Relaxed surfaces of Fe3NiP2 (P-62m)

Miller indices refer to the conventional cell with roughly a = 5.8 Å, c = 6.9 Å. A slab's termination, or an adsorbate's site, needn't be the most stable one. Unless it was free, the lattice is the bulk crystal's, which may come from another functional.

A (10-11) slab (54 Fe, 18 Ni and 36 P atoms, net moment 2.6 μB), relaxed in r2SCAN:
108
Lattice="5.7806 0 0 0 16.9781 0 0 0 26.269" pbc="T T F"
Ni 1.511 2.852 7.374
P 2.894 6.633 7.669
P 0.038 15.013 7.731
P 5.695 4.189 7.83
Fe 1.111 0.124 7.854
Fe 4.033 8.64 7.887
Fe 5.067 6.368 7.978
Fe 2.202 14.821 8.031
P 2.998 1.578 8.14
P 0.005 10.154 8.104
Ni 2.164 10.547 8.143
P 2.832 12.605 8.059
Ni 5.084 2.086 8.156
Fe 3.425 4.211 8.187
Fe 0.491 12.503 8.256
Fe 1.199 8.118 8.493
Fe 4.134 16.552 8.528
Fe 1.464 5.488 8.944
Fe 4.352 13.965 9.007
Fe 4.203 11.419 9.59
P 0.01 0.795 9.768
Fe 1.207 2.977 9.759
P 2.89 9.294 9.751
P 5.745 6.892 10.043
Ni 2.207 0.606 10.088
Fe 5.066 4.734 10.054
Fe 3.379 6.886 10.086
Ni 5.081 9.095 10.113
Fe 2.15 13.26 10.138
Fe 0.504 15.429 10.118
P 2.854 15.373 10.097
Fe 4.041 2.41 10.444
Fe 1.113 10.907 10.423
P 2.898 4.58 10.466
P 0.001 13.106 10.481
Ni 1.458 8.325 11.118
Ni 4.342 16.819 11.15
Fe 1.176 5.724 11.696
P 5.765 3.581 11.797
P 2.886 12.05 11.755
Fe 4.063 14.228 11.755
Fe 0.52 1.189 12.111
Fe 2.127 3.356 12.088
Ni 5.04 7.546 12.12
Fe 3.413 9.672 12.122
Fe 5.018 11.844 12.073
P 2.875 1.246 12.156
P 5.769 9.728 12.165
Ni 2.147 16.063 12.163
P 2.879 7.311 12.433
Fe 4.086 5.179 12.479
Fe 1.192 13.691 12.523
P 5.771 15.815 12.468
Fe 4.386 2.585 13.134
Fe 1.508 11.074 13.134
Fe 1.192 8.457 13.746
P 5.771 6.333 13.801
P 2.879 14.837 13.836
Fe 4.086 16.969 13.79
P 2.875 3.923 14.113
Ni 2.147 6.085 14.106
P 5.769 12.42 14.104
Fe 3.413 12.476 14.147
Ni 5.04 14.601 14.149
Fe 2.127 1.814 14.181
Fe 0.52 3.981 14.158
Fe 5.018 10.303 14.196
P 5.765 1.589 14.472
Fe 4.063 7.919 14.514
P 2.886 10.097 14.514
Fe 1.176 16.423 14.573
Ni 4.342 5.328 15.119
Ni 1.458 13.822 15.151
P 2.898 0.59 15.803
Fe 4.041 2.759 15.825
P 0.001 9.042 15.788
Fe 1.113 11.24 15.846
Fe 2.15 8.887 16.131
Fe 5.066 0.435 16.215
Ni 2.207 4.563 16.181
Fe 0.504 6.718 16.151
P 2.854 6.774 16.172
Ni 5.081 13.053 16.156
Fe 3.379 15.262 16.183
P 5.745 15.256 16.226
Fe 1.207 2.192 16.51
P 0.01 4.374 16.501
P 2.89 12.853 16.518
Fe 4.203 10.728 16.679
Fe 4.352 8.182 17.262
Fe 1.464 16.66 17.325
Fe 4.134 5.595 17.741
Fe 1.199 14.03 17.776
Fe 0.491 9.645 18.013
Fe 3.425 0.958 18.082
Ni 5.084 3.083 18.113
P 2.998 3.591 18.129
Ni 2.164 11.6 18.126
Fe 2.202 7.326 18.238
P 2.832 9.542 18.21
P 0.005 11.994 18.164
Fe 5.067 15.78 18.291
P 5.695 0.98 18.439
Fe 1.111 5.045 18.415
Fe 4.033 13.508 18.382
P 0.038 7.134 18.538
P 2.894 15.514 18.6
Ni 1.511 2.317 18.895

A (10-11) slab (54 Fe, 18 Ni and 36 P atoms), relaxed in r2SCAN with the first 36 atoms held:
108
Lattice="5.7806 0 0 0 16.9781 0 0 0 25.6106" pbc="T T F"
Ni 1.456 2.768 11.113
Ni 4.346 11.257 11.113
Fe 1.181 0.202 11.771
P 2.89 6.521 11.787
Fe 4.071 8.691 11.771
P 0 15.01 11.787
Ni 5.052 2.025 12.131
Fe 3.419 4.129 12.106
Fe 5.024 6.309 12.076
Ni 2.162 10.514 12.131
Fe 0.529 12.618 12.106
Fe 2.134 14.798 12.076
P 0 4.198 12.157
P 2.89 12.687 12.157
P 2.89 1.784 12.461
Fe 1.181 8.151 12.511
P 0 10.273 12.461
Fe 4.071 16.64 12.511
Fe 1.513 5.537 13.134
Fe 4.403 14.026 13.134
P 0 0.8 13.808
Fe 1.181 2.923 13.758
P 2.89 9.289 13.808
Fe 4.071 11.412 13.758
Ni 2.162 0.56 14.138
P 0 6.876 14.112
Ni 5.052 9.049 14.138
P 2.89 15.365 14.112
Fe 5.024 4.764 14.192
Fe 3.419 6.945 14.163
Fe 2.134 13.253 14.192
Fe 0.529 15.434 14.163
Fe 4.071 2.383 14.498
P 2.89 4.553 14.482
Fe 1.181 10.872 14.498
P 0 13.042 14.482
Ni 4.416 5.857 7.374
Ni 1.525 14.346 7.374
P 2.917 1.077 7.659
P 0.027 9.567 7.659
Fe 4.012 3.135 7.832
P 2.804 7.159 7.847
Fe 1.122 11.624 7.832
P 5.694 15.648 7.847
Fe 5.084 0.846 7.997
Fe 2.193 9.335 7.997
P 0.113 4.564 8.137
Ni 2.207 5.051 8.149
P 3.004 13.053 8.137
Ni 5.097 13.54 8.149
Fe 0.546 7.174 8.2
Fe 3.436 15.663 8.2
Fe 1.231 2.544 8.5
Fe 4.122 11.033 8.5
Fe 4.364 8.439 8.954
Fe 1.473 16.928 8.954
P 2.903 3.75 9.759
Fe 4.118 5.93 9.755
P 0.012 12.239 9.759
Fe 1.227 14.419 9.755
P 5.756 1.347 10.07
Fe 3.39 1.362 10.088
Ni 5.096 3.562 10.083
Fe 2.187 7.693 10.072
P 2.866 9.836 10.07
Fe 0.5 9.851 10.088
Ni 2.206 12.051 10.083
Fe 5.077 16.182 10.072
Fe 1.154 5.359 10.435
Fe 4.044 13.848 10.435
P 0.022 7.546 10.483
P 2.913 16.035 10.483
Ni 1.468 8.284 15.138
Ni 4.358 16.773 15.138
P 0.006 3.519 15.787
Fe 1.125 5.709 15.841
P 2.896 12.008 15.787
Fe 4.015 14.198 15.841
Fe 0.508 1.203 16.146
Fe 2.162 3.359 16.125
Fe 3.398 9.692 16.146
Fe 5.053 11.848 16.125
P 2.869 1.242 16.188
Ni 5.099 7.524 16.164
P 5.76 9.731 16.188
Ni 2.209 16.013 16.164
P 2.905 7.325 16.523
P 0.015 15.814 16.523
Fe 4.195 5.203 16.658
Fe 1.304 13.692 16.658
Fe 4.367 2.647 17.255
Fe 1.476 11.136 17.255
Fe 4.116 0.03 17.764
Fe 1.225 8.519 17.764
Fe 0.499 4.116 18.007
Fe 3.389 12.605 18.007
Ni 2.164 6.076 18.122
Ni 5.054 14.565 18.122
Fe 2.207 1.802 18.246
P 2.854 4.02 18.204
P 0.009 6.492 18.164
Fe 5.097 10.291 18.246
P 5.745 12.509 18.204
P 2.899 14.981 18.164
Fe 4.043 8.04 18.375
Fe 1.153 16.529 18.375
P 0.033 1.587 18.536
P 2.923 10.076 18.536

A (0001) slab (18 Fe, 6 Ni and 12 P atoms, net moment 3.3 μB), relaxed in r2SCAN with the first 18 atoms held:
36
Lattice="5.7806 0 0 -2.8903 5.0061 0 0 0 26.1672" pbc="T T F"
P 0 0 10.472
Fe 3.419 0 10.557
Fe 1.181 2.045 10.557
Fe -1.709 2.961 10.557
Ni 1.456 0 12.241
Ni -0.728 1.261 12.241
P 2.89 1.669 12.241
P 0 3.337 12.241
Ni 2.162 3.745 12.241
Fe 3.419 0 13.926
Fe 1.181 2.045 13.926
Fe -1.709 2.961 13.926
P 0 0 14.011
Fe 1.513 0 15.669
Fe -0.756 1.31 15.669
P 2.89 1.669 15.669
P 0 3.337 15.669
Fe 2.134 3.696 15.669
P 0 0 6.819
Fe 3.413 0 7.319
Fe 1.184 2.05 7.319
Fe -1.706 2.956 7.319
Fe 1.451 0 8.749
Fe -0.726 1.257 8.749
Fe 2.165 3.749 8.749
P 2.89 1.669 8.942
P 0 3.337 8.942
P 0 0 17.365
Fe 3.397 0 17.401
Fe 1.192 2.064 17.401
Fe -1.699 2.942 17.401
Ni 1.474 0 18.988
Ni -0.737 1.277 18.988
Ni 2.153 3.729 18.988
P 2.89 1.669 19.157
P 0 3.337 19.157

A (10-10) slab (54 Fe, 18 Ni and 36 P atoms), relaxed in r2SCAN:
108
Lattice="5.7806 0 0 0 13.7117 0 0 0 28.2428" pbc="T T F"
P 0.032 0 7.184
P 0.032 6.856 7.184
Fe 4.286 1.655 7.329
P 0.042 3.428 7.324
Fe 4.286 5.201 7.329
Fe 4.286 8.51 7.329
P 0.042 10.284 7.324
Fe 4.286 12.057 7.329
Fe 2.28 0 7.617
Fe 2.28 6.856 7.617
Ni 2.16 3.428 7.901
Ni 2.16 10.284 7.901
Fe 0.509 1.679 8.977
Fe 0.509 5.177 8.977
Fe 0.509 8.535 8.977
Fe 0.509 12.033 8.977
Fe 4.334 0 9.107
Ni 4.33 3.428 9.143
Fe 4.334 6.856 9.107
Ni 4.33 10.284 9.143
P 2.825 1.721 9.155
P 2.825 5.134 9.155
P 2.825 8.577 9.155
P 2.825 11.99 9.155
Fe 2.118 0 10.381
Ni 2.1 3.428 10.426
Fe 2.118 6.856 10.381
Ni 2.1 10.284 10.426
P 5.771 0 10.752
P 5.738 3.428 10.788
P 5.771 6.856 10.752
P 5.738 10.284 10.788
Fe 4.064 1.72 11.157
Fe 4.064 5.135 11.157
Fe 4.064 8.576 11.157
Fe 4.064 11.991 11.157
Fe 1.155 1.73 12.081
Fe 1.155 5.126 12.081
Fe 1.155 8.586 12.081
Fe 1.155 11.982 12.081
P 2.864 0 12.434
P 2.864 6.856 12.434
P 2.862 3.428 12.467
P 2.862 10.284 12.467
Fe 5.003 0 12.806
Fe 5.003 6.856 12.806
Ni 5.018 3.428 12.864
Ni 5.018 10.284 12.864
Fe 1.489 0 14.121
Fe 3.384 1.734 14.121
P 5.751 1.656 14.121
Ni 1.42 3.428 14.121
Fe 3.384 5.122 14.121
P 5.751 5.199 14.121
Fe 1.489 6.856 14.121
P 5.751 8.512 14.121
Fe 3.384 8.59 14.121
Ni 1.42 10.284 14.121
Fe 3.384 11.977 14.121
P 5.751 12.055 14.121
Fe 5.003 0 15.437
Ni 5.018 3.428 15.379
Fe 5.003 6.856 15.437
Ni 5.018 10.284 15.379
P 2.864 0 15.809
P 2.862 3.428 15.776
P 2.864 6.856 15.809
P 2.862 10.284 15.776
Fe 1.155 1.73 16.162
Fe 1.155 5.126 16.162
Fe 1.155 8.586 16.162
Fe 1.155 11.982 16.162
Fe 4.064 1.72 17.086
Fe 4.064 5.135 17.086
Fe 4.064 8.576 17.086
Fe 4.064 11.991 17.086
P 5.771 0 17.491
P 5.738 3.428 17.454
P 5.771 6.856 17.491
P 5.738 10.284 17.454
Ni 2.1 3.428 17.817
Ni 2.1 10.284 17.817
Fe 2.118 0 17.861
Fe 2.118 6.856 17.861
Fe 4.334 0 19.136
P 2.825 1.721 19.088
Ni 4.33 3.428 19.099
P 2.825 5.134 19.088
Fe 4.334 6.856 19.136
P 2.825 8.577 19.088
Ni 4.33 10.284 19.099
P 2.825 11.99 19.088
Fe 0.509 1.679 19.265
Fe 0.509 5.177 19.265
Fe 0.509 8.535 19.265
Fe 0.509 12.033 19.265
Ni 2.16 3.428 20.342
Ni 2.16 10.284 20.342
Fe 2.28 0 20.626
Fe 2.28 6.856 20.626
Fe 4.286 1.655 20.914
P 0.042 3.428 20.919
Fe 4.286 5.201 20.914
Fe 4.286 8.51 20.914
P 0.042 10.284 20.919
Fe 4.286 12.057 20.914
P 0.032 0 21.059
P 0.032 6.856 21.059

A (20-21) slab (54 Fe, 18 Ni and 36 P atoms, net moment 0.9 μB), relaxed in r2SCAN with the first 49 atoms held:
108
Lattice="5.7806 0 0 2.8903 14.597 0 0 0 29.0312" pbc="T T F"
P 5.781 7.371 11.381
P 2.89 12.721 11.557
Fe 6.309 12.801 11.587
P 2.89 3.579 11.772
Fe 1.181 5.345 12.017
Fe 5.024 3.456 12.109
Fe 2.134 10.714 12.219
Ni 4.346 14.383 12.164
Fe 4.071 8.824 12.312
P 5.781 10.591 12.556
Fe 3.419 1.369 12.742
P 5.781 1.449 12.771
P 2.89 6.799 12.948
Fe 6.961 8.51 13.172
Fe 1.513 3.006 13.34
Ni 5.052 6.659 13.331
Ni 7.943 13.951 13.349
Fe 4.071 12.099 13.508
P 5.781 13.811 13.732
Fe 3.419 4.644 13.938
P 5.781 4.564 13.909
P 2.89 10.019 14.124
Fe 6.961 11.785 14.368
Ni 1.456 6.226 14.516
Fe 5.024 9.896 14.461
Fe 5.024 2.557 14.571
Fe 1.181 0.667 14.663
P 2.89 2.434 14.907
Fe 3.419 7.809 15.093
P 5.781 7.889 15.123
P 2.89 13.239 15.299
Fe 4.071 0.353 15.523
Ni 5.052 5.794 15.7
Fe 7.293 9.446 15.691
Ni 5.052 13.099 15.682
Fe 1.181 3.943 15.859
P 2.89 5.654 16.083
P 5.781 11.004 16.26
Fe 3.419 11.084 16.289
P 5.781 1.862 16.475
Fe 4.071 3.629 16.719
Fe 2.134 1.739 16.812
Fe 5.024 8.997 16.922
Ni 7.237 12.666 16.867
Fe 6.961 7.107 17.015
P 2.89 8.874 17.259
Fe 3.419 14.249 17.445
P 5.781 14.329 17.474
P 5.781 5.082 17.651
P 5.878 5.093 7.04
Fe 2.27 5.104 7.406
Fe 4.453 6.76 7.594
P 2.853 2.976 8.06
P 5.802 8.554 8.084
Fe 6.325 3 8.286
Fe 4.357 4.55 8.611
Ni 2.166 1.047 8.7
Ni 2.134 8.393 8.707
Fe 4.315 10.204 8.701
P 5.782 0.72 8.762
Fe 6.935 13.78 8.979
P 2.846 6.309 9.195
Fe 6.289 6.336 9.167
P 5.724 11.866 9.176
Fe 7.984 11.608 9.603
Fe 4.037 13.448 9.666
Ni 4.347 7.936 9.822
Fe 4.199 2.33 9.872
Fe 2.168 4.271 9.864
P 5.805 4.182 10.243
Fe 6.271 9.664 10.26
P 2.88 9.562 10.439
P 2.907 0.352 10.595
Fe 1.133 2.074 10.783
Ni 5.102 0.251 10.986
Ni 2.142 7.497 11.028
Fe 4.394 11.201 10.994
Fe 4.093 5.648 11.121
Fe 4.086 6.821 17.927
Ni 2.14 4.969 18.009
Fe 4.405 1.272 18.058
Ni 5.11 12.21 18.078
Fe 6.95 10.38 18.233
P 2.912 12.11 18.438
P 2.849 2.885 18.591
Fe 6.309 2.824 18.715
P 5.811 8.278 18.796
Fe 4.106 10.035 19.027
Ni 4.338 4.493 19.174
Fe 2.184 8.225 19.23
Fe 2.182 0.825 19.411
Fe 6.956 13.651 19.366
P 2.837 6.151 19.841
P 5.711 0.659 19.914
Fe 6.271 6.11 19.865
Fe 4.011 13.275 20.114
P 5.889 11.771 20.206
Ni 2.149 4.072 20.349
Ni 7.99 11.338 20.346
Fe 4.171 2.254 20.397
Fe 4.356 7.911 20.468
P 5.802 3.859 20.867
Fe 6.349 9.282 20.871
P 2.804 9.411 21.229
Ni 4.425 10.756 21.316
Fe 4.397 5.613 21.399
Fe 2.219 7.273 21.657
P 5.842 7.209 22.039
